Relaxed surfaces of SnCaTe2 (R-3m)

Miller indices refer to the conventional cell with roughly a = 4.5 Å, c = 22.0 Å. A slab's termination, or an adsorbate's site, needn't be the most stable one. Unless it was free, the lattice is the bulk crystal's, which may come from another functional.

A (10-14) slab (5 Ca, 5 Sn and 10 Te atoms), relaxed in r2SCAN+rVV10:
20
Lattice="4.491 0 0 0 9.0467 0 0 0 27.7789" pbc="T T F"
Te 0 0.084 7.487
Te 0 4.69 7.525
Sn 2.245 2.319 7.642
Ca 2.245 6.911 7.655
Ca 0 0.083 10.646
Te 2.245 2.336 10.616
Sn 0 4.672 10.561
Te 2.245 6.869 10.736
Te 0 0.057 13.826
Ca 2.245 2.294 13.889
Sn 2.245 6.817 13.889
Te 0 4.531 13.953
Te 2.245 6.766 17.043
Ca 0 4.505 17.133
Te 2.245 2.252 17.163
Sn 0 8.962 17.218
Sn 2.245 2.269 20.137
Ca 2.245 6.724 20.124
Te 0 4.504 20.292
Te 0 8.944 20.254

A (10-17) slab (12 Ca, 12 Sn and 24 Te atoms), relaxed in r2SCAN+rVV10:
48
Lattice="8.9819 0 0 -2.2455 11.7178 0 0 0 29.7827" pbc="T T F"
Sn 6.72 11.338 7.784
Te -0.052 9.512 8.134
Te 4.553 9.457 8.128
Ca 6.766 7.426 8.874
Ca 2.225 7.47 8.862
Te 0.035 5.263 9.339
Te 4.47 5.255 9.375
Sn 2.332 3.126 10.097
Sn 6.625 3.076 10.111
Te -0.011 0.812 10.558
Te 4.5 0.904 10.585
Ca 0.032 10.428 11.146
Ca 4.458 10.412 11.133
Te 2.249 8.225 11.835
Te 6.733 8.232 11.863
Sn -0.002 6.064 12.267
Sn 4.5 6.104 12.359
Te 2.231 3.8 13.009
Te 6.752 3.804 13.001
Ca 4.493 1.62 13.61
Ca 0 1.605 13.656
Te -0.001 11.205 14.239
Te 4.493 11.205 14.243
Sn 2.225 9.03 14.907
Sn 6.757 9.042 14.876
Te 0.001 6.867 15.544
Te 4.489 6.868 15.54
Ca 2.246 4.75 16.127
Ca 6.734 4.735 16.173
Te 0.015 2.555 16.773
Te 4.475 2.551 16.782
Sn 6.728 0.251 17.424
Sn 2.247 0.291 17.516
Te 2.249 9.841 17.919
Te 6.733 9.848 17.947
Ca -0.032 7.645 18.636
Ca 4.524 7.66 18.649
Te 2.257 5.543 19.225
Te 6.728 5.451 19.198
Sn -0.086 3.229 19.686
Sn 4.602 3.279 19.672
Te 2.211 1.092 20.444
Te 6.757 1.1 20.407
Ca 2.216 10.647 20.909
Ca 6.757 10.603 20.921
Te 0.052 8.56 21.649
Te 4.429 8.616 21.655
Sn 2.262 6.735 21.998

A (0001) slab (4 Ca, 4 Sn and 8 Te atoms), relaxed in r2SCAN+rVV10:
16
Lattice="4.491 0 0 0 7.7786 0 0 0 29.8459" pbc="T T F"
Sn 0 0.186 7.933
Te 2.245 6.513 9.317
Te 0 2.602 9.388
Ca 2.245 1.332 11.174
Ca 0 5.154 11.248
Te 2.245 3.911 13.064
Te 0 7.756 13.053
Sn 2.245 6.49 14.87
Sn 0 2.585 14.976
Te 2.245 1.319 16.793
Te 0 5.164 16.782
Ca 2.245 3.921 18.598
Ca 0 7.743 18.672
Te 0 2.562 20.529
Te 2.245 6.473 20.458
Sn 2.245 1.11 21.912

A (10-11) slab (8 Ca, 8 Sn and 16 Te atoms), relaxed in r2SCAN+rVV10:
32
Lattice="7.8533 0 0 2.5682 8.607 0 0 0 30.3446" pbc="T T F"
Sn 2.967 8.517 7.789
Te 2.72 1.485 8.506
Te 3.963 5.883 8.483
Ca 5.204 3.186 9.523
Ca 6.454 7.403 9.568
Te 6.577 0.402 10.248
Te 7.827 4.682 10.332
Sn 1.376 2.012 11.249
Sn 2.606 6.162 11.255
Te 3.909 3.513 12.287
Te 5.197 7.835 12.345
Ca 6.558 5.089 13.233
Ca 5.247 0.764 13.294
Te 7.802 2.35 14.225
Te 9.101 6.667 14.248
Sn 3.87 8.217 15.125
Sn 2.551 3.927 15.22
Te 3.904 1.188 16.12
Te 5.173 5.477 16.097
Ca 6.459 2.773 17.051
Ca 7.716 7.055 17.112
Te 9.077 4.309 17.999
Te 7.797 0.024 18.057
Sn 2.476 1.525 19.096
Sn 3.814 5.982 19.09
Te 6.447 7.462 20.012
Te 5.128 3.135 20.096
Ca 6.501 0.351 20.822
Ca 7.82 4.741 20.777
Te 1.132 2.053 21.839
Te 2.457 6.261 21.861
Sn 3.453 3.627 22.556
